Relaxed structures from a DFT study of the fcc Cu(111) / CsCl-type OsAl(110) junction

They can include metastable forms and reference structures, such as a clean host or a free molecule. Learned potentials proposed many of the starting structures, and made any amorphous part.

The stack (25 Al, 60 Cu and 25 Os atoms), relaxed in r2SCAN under constraints:
110
Lattice="4.3094 0 0 0 15.0794 0 0 0 32" pbc="T T F"
Cu 1.377 0 6.5
Cu 3.531 1.257 6.5
Cu 1.377 2.513 6.5
Cu 3.531 3.77 6.5
Cu 1.377 5.026 6.5
Cu 3.531 6.283 6.5
Cu 1.377 7.54 6.5
Cu 3.531 8.796 6.5
Cu 1.377 10.053 6.5
Cu 3.531 11.31 6.5
Cu 1.377 12.566 6.5
Cu 3.531 13.823 6.5
Cu 2.825 0 8.581
Cu 0.67 1.257 8.581
Cu 2.825 2.513 8.581
Cu 0.67 3.77 8.581
Cu 2.825 5.026 8.581
Cu 0.67 6.283 8.581
Cu 2.825 7.54 8.581
Cu 0.67 8.796 8.581
Cu 2.825 10.053 8.581
Cu 0.67 11.31 8.581
Cu 2.825 12.566 8.581
Cu 0.67 13.823 8.581
Cu 2.116 1.241 10.645
Cu 2.137 3.759 10.647
Cu 2.147 6.277 10.65
Cu 2.13 8.796 10.646
Cu 2.11 11.311 10.647
Cu 4.278 2.5 10.655
Cu 4.294 5.02 10.671
Cu 4.29 7.535 10.669
Cu 4.272 10.054 10.651
Cu 4.263 12.564 10.651
Cu 2.106 13.815 10.656
Cu 4.265 15.065 10.65
Cu 3.549 1.22 12.721
Cu 1.435 2.482 12.718
Cu 3.619 3.743 12.745
Cu 1.501 5.011 12.721
Cu 1.492 7.528 12.719
Cu 3.604 8.796 12.736
Cu 1.416 10.057 12.718
Cu 3.537 11.315 12.722
Cu 3.512 13.806 12.738
Cu 1.363 15.053 12.746
Cu 3.648 6.269 12.777
Cu 1.355 12.561 12.752
Cu 0.655 1.283 14.825
Cu 2.9 2.488 14.799
Cu 0.88 3.776 14.784
Cu 0.976 6.268 14.821
Cu 0.842 8.758 14.779
Cu 2.858 10.049 14.789
Cu 0.617 11.258 14.843
Cu 2.695 12.55 14.816
Cu 2.713 15.072 14.806
Cu 3.106 4.998 14.896
Cu 3.08 7.544 14.882
Cu 0.527 13.816 14.898
Os 4.019 0.275 16.989
Al 1.845 1.786 17.048
Os 3.978 3.296 16.981
Os 3.955 6.317 17.013
Al 1.807 7.825 17.049
Os 3.985 9.336 16.975
Al 1.853 10.844 17.048
Os 4.023 12.35 16.995
Al 1.803 4.806 17.051
Al 1.874 13.853 17.054
Os 1.856 0.282 19.117
Al 3.997 1.791 19.109
Os 1.828 3.297 19.115
Al 3.974 4.799 19.114
Os 1.813 6.315 19.116
Al 3.976 7.832 19.114
Os 1.833 9.332 19.113
Al 4.002 10.836 19.112
Os 1.86 12.347 19.117
Al 4.014 13.855 19.117
Os 3.998 0.284 21.212
Al 1.839 1.791 21.213
Os 3.989 3.298 21.212
Al 1.832 4.806 21.213
Os 3.985 6.315 21.212
Al 1.833 7.824 21.213
Os 3.991 9.332 21.213
Al 1.84 10.838 21.213
Os 3.999 12.345 21.213
Al 1.844 13.855 21.215
Os 1.838 0.283 23.302
Al 3.992 1.791 23.302
Os 1.838 3.299 23.302
Al 3.992 4.807 23.302
Os 1.838 6.315 23.302
Al 3.992 7.823 23.302
Os 1.838 9.331 23.302
Al 3.992 10.839 23.302
Os 1.838 12.347 23.302
Al 3.992 13.855 23.302
Os 3.992 0.283 25.407
Al 1.838 1.791 25.407
Os 3.992 3.299 25.407
Al 1.838 4.807 25.407
Os 3.992 6.315 25.407
Al 1.838 7.823 25.407
Os 3.992 9.331 25.407
Al 1.838 10.839 25.407
Os 3.992 12.347 25.407
Al 1.838 13.855 25.407

The stack (25 Al, 60 Cu and 25 Os atoms), relaxed in r2SCAN under constraints:
110
Lattice="4.3094 0 0 0 15.0794 0 0 0 32" pbc="T T F"
Cu 1.377 0 6.5
Cu 3.531 1.257 6.5
Cu 1.377 2.513 6.5
Cu 3.531 3.77 6.5
Cu 1.377 5.026 6.5
Cu 3.531 6.283 6.5
Cu 1.377 7.54 6.5
Cu 3.531 8.796 6.5
Cu 1.377 10.053 6.5
Cu 3.531 11.31 6.5
Cu 1.377 12.566 6.5
Cu 3.531 13.823 6.5
Cu 2.825 0 8.581
Cu 0.67 1.257 8.581
Cu 2.825 2.513 8.581
Cu 0.67 3.77 8.581
Cu 2.825 5.026 8.581
Cu 0.67 6.283 8.581
Cu 2.825 7.54 8.581
Cu 0.67 8.796 8.581
Cu 2.825 10.053 8.581
Cu 0.67 11.31 8.581
Cu 2.825 12.566 8.581
Cu 0.67 13.823 8.581
Cu 4.282 2.498 10.647
Cu 4.304 5.016 10.649
Cu 4.297 7.531 10.648
Cu 4.27 10.052 10.649
Cu 2.116 1.242 10.652
Cu 2.142 3.76 10.654
Cu 2.15 6.272 10.658
Cu 2.132 8.789 10.651
Cu 2.109 11.306 10.654
Cu 4.25 12.562 10.654
Cu 2.103 13.813 10.657
Cu 4.255 15.063 10.651
Cu 3.56 1.255 12.731
Cu 1.441 2.516 12.726
Cu 3.631 3.772 12.727
Cu 3.654 6.257 12.739
Cu 1.488 7.503 12.747
Cu 3.607 8.751 12.721
Cu 1.409 10.012 12.721
Cu 3.536 11.276 12.746
Cu 1.349 12.542 12.722
Cu 1.361 15.066 12.721
Cu 1.502 5.014 12.762
Cu 3.512 13.804 12.769
Cu 2.027 1.206 14.783
Cu 0.014 2.493 14.791
Cu 0.164 4.997 14.828
Cu 0.126 7.521 14.81
Cu 2.175 8.813 14.822
Cu 4.235 10.018 14.811
Cu 1.953 11.306 14.793
Cu 1.876 13.799 14.82
Cu 2.252 3.706 14.861
Cu 2.321 6.27 14.902
Cu 4.042 12.534 14.902
Cu 4.092 15.075 14.874
Os 3.164 1.837 16.976
Os 3.131 4.853 17.003
Os 3.141 7.856 16.991
Os 3.181 10.872 16.988
Os 3.197 13.891 17.012
Al 1.034 0.325 17.051
Al 0.988 3.345 17.053
Al 0.974 6.353 17.057
Al 1.006 9.364 17.051
Al 1.043 12.383 17.054
Al 3.175 0.331 19.114
Os 1.008 1.832 19.117
Al 3.15 3.335 19.114
Os 0.984 4.847 19.122
Al 3.14 6.356 19.122
Os 0.991 7.861 19.12
Al 3.159 9.368 19.116
Os 1.02 10.876 19.116
Al 3.182 12.379 19.118
Os 1.031 13.894 19.117
Al 1.011 0.323 21.216
Os 3.162 1.83 21.215
Al 1.004 3.337 21.217
Os 3.155 4.845 21.216
Al 1.001 6.355 21.219
Os 3.157 7.863 21.217
Al 1.007 9.37 21.216
Os 3.166 10.877 21.216
Al 1.013 12.385 21.216
Os 3.169 13.895 21.214
Al 3.162 0.322 23.305
Os 1.007 1.83 23.305
Al 3.162 3.338 23.305
Os 1.007 4.846 23.305
Al 3.162 6.354 23.305
Os 1.007 7.862 23.305
Al 3.162 9.37 23.305
Os 1.007 10.878 23.305
Al 3.162 12.386 23.305
Os 1.007 13.894 23.305
Al 1.007 0.322 25.41
Os 3.162 1.83 25.41
Al 1.007 3.338 25.41
Os 3.162 4.846 25.41
Al 1.007 6.354 25.41
Os 3.162 7.862 25.41
Al 1.007 9.37 25.41
Os 3.162 10.878 25.41
Al 1.007 12.386 25.41
Os 3.162 13.894 25.41

The stack (25 Al, 58 Cu and 25 Os atoms), relaxed in r2SCAN under constraints:
108
Lattice="4.3094 0 0 0 15.0794 0 0 0 32" pbc="T T F"
Cu 1.377 0 6.5
Cu 3.531 1.257 6.5
Cu 1.377 2.513 6.5
Cu 3.531 3.77 6.5
Cu 1.377 5.026 6.5
Cu 3.531 6.283 6.5
Cu 1.377 7.54 6.5
Cu 3.531 8.796 6.5
Cu 1.377 10.053 6.5
Cu 3.531 11.31 6.5
Cu 1.377 12.566 6.5
Cu 3.531 13.823 6.5
Cu 2.825 0 8.581
Cu 0.67 1.257 8.581
Cu 2.825 2.513 8.581
Cu 0.67 3.77 8.581
Cu 2.825 5.026 8.581
Cu 0.67 6.283 8.581
Cu 2.825 7.54 8.581
Cu 0.67 8.796 8.581
Cu 2.825 10.053 8.581
Cu 0.67 11.31 8.581
Cu 2.825 12.566 8.581
Cu 0.67 13.823 8.581
Cu 2.155 1.249 10.644
Cu 2.139 6.278 10.638
Cu 4.269 7.55 10.635
Cu 2.094 8.802 10.649
Cu 2.106 13.801 10.64
Cu 4.284 15.059 10.637
Cu 0.013 2.504 10.668
Cu 2.17 3.761 10.662
Cu 0.005 5.021 10.659
Cu 4.242 10.056 10.663
Cu 2.082 11.299 10.676
Cu 4.249 12.543 10.653
Cu 1.458 0.008 12.686
Cu 3.679 1.217 12.736
Cu 1.561 5.011 12.744
Cu 3.642 6.284 12.709
Cu 1.416 7.495 12.691
Cu 3.49 8.773 12.721
Cu 3.52 13.804 12.699
Cu 1.582 2.495 12.762
Cu 3.741 3.759 12.787
Cu 1.299 10.013 12.777
Cu 3.439 11.295 12.772
Cu 1.316 12.583 12.762
Cu 2.424 0.841 14.837
Cu 0.186 2.346 14.775
Cu 0.21 5.269 14.767
Cu 2.485 6.819 14.835
Cu 0.477 8.4 14.757
Cu 2.677 9.886 14.844
Cu 0.549 11.341 14.777
Cu 2.654 12.807 14.84
Cu 0.413 14.336 14.752
Cu 2.346 3.802 14.85
Os 0.368 0.795 16.803
Os 0.375 3.815 16.838
Os 0.366 6.834 16.795
Os 0.356 9.849 16.834
Os 0.358 12.86 16.822
Al 2.525 2.305 16.911
Al 2.524 5.326 16.902
Al 2.517 8.339 16.894
Al 2.512 11.355 16.92
Al 2.519 14.369 16.886
Os 2.518 0.795 18.972
Al 0.363 2.298 18.956
Os 2.517 3.816 18.975
Al 0.363 5.333 18.953
Os 2.519 6.832 18.972
Al 0.365 8.331 18.952
Os 2.521 9.843 18.977
Al 0.366 11.357 18.963
Os 2.521 12.867 18.975
Al 0.365 14.374 18.951
Os 0.363 0.798 21.061
Al 2.519 2.306 21.064
Os 0.363 3.815 21.059
Al 2.519 5.324 21.065
Os 0.364 6.831 21.061
Al 2.518 8.337 21.066
Os 0.365 9.845 21.061
Al 2.518 11.355 21.065
Os 0.365 12.864 21.061
Al 2.518 14.371 21.066
Os 2.519 0.799 23.151
Al 0.364 2.307 23.151
Os 2.519 3.815 23.151
Al 0.364 5.323 23.151
Os 2.519 6.831 23.151
Al 0.364 8.339 23.151
Os 2.519 9.847 23.151
Al 0.364 11.355 23.151
Os 2.519 12.862 23.151
Al 0.364 14.37 23.151
Os 0.364 0.799 25.256
Al 2.519 2.307 25.256
Os 0.364 3.815 25.256
Al 2.519 5.323 25.256
Os 0.364 6.831 25.256
Al 2.519 8.339 25.256
Os 0.364 9.847 25.256
Al 2.519 11.355 25.256
Os 0.364 12.862 25.256
Al 2.519 14.37 25.256

The stack (25 Al, 59 Cu and 25 Os atoms), relaxed in r2SCAN under constraints:
109
Lattice="4.3094 0 0 0 15.0794 0 0 0 32" pbc="T T F"
Cu 1.377 0 6.5
Cu 3.531 1.257 6.5
Cu 1.377 2.513 6.5
Cu 3.531 3.77 6.5
Cu 1.377 5.026 6.5
Cu 3.531 6.283 6.5
Cu 1.377 7.54 6.5
Cu 3.531 8.796 6.5
Cu 1.377 10.053 6.5
Cu 3.531 11.31 6.5
Cu 1.377 12.566 6.5
Cu 3.531 13.823 6.5
Cu 2.825 0 8.581
Cu 0.67 1.257 8.581
Cu 2.825 2.513 8.581
Cu 0.67 3.77 8.581
Cu 2.825 5.026 8.581
Cu 0.67 6.283 8.581
Cu 2.825 7.54 8.581
Cu 0.67 8.796 8.581
Cu 2.825 10.053 8.581
Cu 0.67 11.31 8.581
Cu 2.825 12.566 8.581
Cu 0.67 13.823 8.581
Cu 2.125 1.255 10.649
Cu 2.115 6.27 10.647
Cu 2.113 8.804 10.643
Cu 2.129 13.819 10.641
Cu 4.277 15.077 10.638
Cu 4.285 2.503 10.657
Cu 2.124 3.754 10.667
Cu 4.28 5.005 10.658
Cu 4.268 7.537 10.654
Cu 4.271 10.061 10.664
Cu 2.126 11.319 10.656
Cu 4.285 12.566 10.667
Cu 3.558 1.216 12.73
Cu 3.58 3.696 12.746
Cu 3.594 6.232 12.7
Cu 1.435 7.542 12.699
Cu 3.565 8.812 12.731
Cu 1.414 10.108 12.727
Cu 3.583 13.851 12.741
Cu 1.416 15.058 12.694
Cu 1.409 2.447 12.784
Cu 1.442 4.975 12.753
Cu 3.577 11.354 12.788
Cu 1.436 12.612 12.763
Cu 0.612 0.937 14.806
Cu 3.112 4.952 14.808
Cu 1.206 6.319 14.807
Cu 3.525 7.47 14.787
Cu 1.676 8.846 14.789
Cu 4.261 12.757 14.828
Cu 2.867 2.321 14.857
Cu 0.84 3.695 14.85
Cu 3.977 10.043 14.852
Cu 2.009 11.433 14.869
Cu 2.264 14.194 14.864
Os 0.3 14.365 16.834
Al 2.448 0.769 16.929
Os 0.275 2.285 16.922
Os 0.28 5.29 16.929
Os 0.306 8.328 16.917
Os 0.317 11.345 16.936
Al 2.429 3.786 16.996
Al 2.446 6.809 16.998
Al 2.47 9.845 17
Al 2.469 12.851 16.989
Al 0.297 0.764 19.022
Os 2.455 2.274 19.042
Al 0.298 6.814 19.043
Al 0.293 9.829 19.048
Al 0.293 12.872 19.024
Os 2.449 14.363 19.04
Al 0.3 3.791 19.052
Os 2.455 5.3 19.054
Os 2.45 8.324 19.052
Os 2.446 11.347 19.057
Al 2.449 0.779 21.142
Os 0.296 2.282 21.138
Al 2.449 3.79 21.141
Os 0.296 5.304 21.142
Al 2.45 6.813 21.143
Os 0.295 8.321 21.141
Al 2.451 9.831 21.145
Os 0.295 11.344 21.137
Al 2.45 12.853 21.141
Os 0.294 14.355 21.136
Al 0.296 0.781 23.228
Os 2.45 2.289 23.228
Al 0.296 3.797 23.228
Os 2.45 5.305 23.228
Al 0.296 6.813 23.228
Os 2.45 8.321 23.228
Al 0.296 9.829 23.228
Os 2.45 11.337 23.228
Al 0.296 12.845 23.228
Os 2.45 14.353 23.228
Al 2.45 0.781 25.333
Os 0.296 2.289 25.333
Al 2.45 3.797 25.333
Os 0.296 5.305 25.333
Al 2.45 6.813 25.333
Os 0.296 8.321 25.333
Al 2.45 9.829 25.333
Os 0.296 11.337 25.333
Al 2.45 12.845 25.333
Os 0.296 14.353 25.333

One of the parted halves (60 Cu atoms), relaxed in r2SCAN with the first 24 atoms held:
60
Lattice="4.3094 0 0 0 15.0794 0 0 0 32" pbc="T T F"
Cu 1.377 0 6.5
Cu 3.531 1.257 6.5
Cu 1.377 2.513 6.5
Cu 3.531 3.77 6.5
Cu 1.377 5.026 6.5
Cu 3.531 6.283 6.5
Cu 1.377 7.54 6.5
Cu 3.531 8.796 6.5
Cu 1.377 10.053 6.5
Cu 3.531 11.31 6.5
Cu 1.377 12.566 6.5
Cu 3.531 13.823 6.5
Cu 2.825 0 8.581
Cu 0.67 1.257 8.581
Cu 2.825 2.513 8.581
Cu 0.67 3.77 8.581
Cu 2.825 5.026 8.581
Cu 0.67 6.283 8.581
Cu 2.825 7.54 8.581
Cu 0.67 8.796 8.581
Cu 2.825 10.053 8.581
Cu 0.67 11.31 8.581
Cu 2.825 12.566 8.581
Cu 0.67 13.823 8.581
Cu 2.116 1.255 10.652
Cu 4.272 2.51 10.653
Cu 2.117 3.767 10.653
Cu 4.272 5.024 10.653
Cu 2.118 6.281 10.653
Cu 4.272 7.538 10.653
Cu 2.118 8.796 10.652
Cu 4.272 10.051 10.651
Cu 2.117 11.308 10.653
Cu 4.272 12.564 10.653
Cu 2.117 13.821 10.653
Cu 4.272 15.077 10.653
Cu 3.567 1.25 12.727
Cu 1.412 2.508 12.726
Cu 3.568 3.764 12.726
Cu 1.414 5.022 12.725
Cu 3.569 6.278 12.724
Cu 1.413 7.535 12.725
Cu 3.568 8.79 12.726
Cu 1.413 10.047 12.726
Cu 3.566 11.304 12.726
Cu 1.412 12.561 12.725
Cu 3.567 13.816 12.726
Cu 1.411 15.073 12.726
Cu 0.704 1.255 14.787
Cu 2.859 2.512 14.787
Cu 0.703 3.768 14.787
Cu 2.859 5.025 14.785
Cu 0.705 6.282 14.787
Cu 2.858 7.539 14.789
Cu 0.704 8.793 14.787
Cu 2.858 10.052 14.787
Cu 0.703 11.307 14.786
Cu 2.859 12.564 14.786
Cu 0.704 13.821 14.786
Cu 2.858 15.077 14.787

One of the parted halves (25 Al and 25 Os atoms), relaxed in r2SCAN with the first 20 atoms held:
50
Lattice="4.3094 0 0 0 15.0794 0 0 0 32" pbc="T T F"
Os 1.838 0.283 23.302
Al 3.992 1.791 23.302
Os 1.838 3.299 23.302
Al 3.992 4.807 23.302
Os 1.838 6.315 23.302
Al 3.992 7.823 23.302
Os 1.838 9.331 23.302
Al 3.992 10.839 23.302
Os 1.838 12.347 23.302
Al 3.992 13.855 23.302
Os 3.992 0.283 25.407
Al 1.838 1.791 25.407
Os 3.992 3.299 25.407
Al 1.838 4.807 25.407
Os 3.992 6.315 25.407
Al 1.838 7.823 25.407
Os 3.992 9.331 25.407
Al 1.838 10.839 25.407
Os 3.992 12.347 25.407
Al 1.838 13.855 25.407
Os 3.978 0.283 17.048
Al 1.825 1.79 16.986
Os 3.981 3.298 17.048
Al 1.825 4.807 16.986
Os 3.98 6.317 17.048
Al 1.824 7.825 16.986
Os 3.977 9.331 17.047
Al 1.822 10.837 16.985
Os 3.976 12.345 17.049
Al 1.823 13.855 16.985
Os 1.831 0.283 19.115
Al 3.984 1.791 19.125
Os 1.829 3.299 19.115
Al 3.985 4.808 19.124
Os 1.831 6.316 19.115
Al 3.986 7.824 19.125
Os 1.832 9.332 19.117
Al 3.988 10.838 19.126
Os 1.833 12.346 19.114
Al 3.987 13.854 19.125
Os 3.986 0.283 21.213
Al 1.832 1.791 21.208
Os 3.986 3.299 21.213
Al 1.831 4.807 21.207
Os 3.987 6.316 21.213
Al 1.832 7.823 21.208
Os 3.986 9.331 21.214
Al 1.832 10.84 21.208
Os 3.987 12.347 21.214
Al 1.832 13.854 21.207
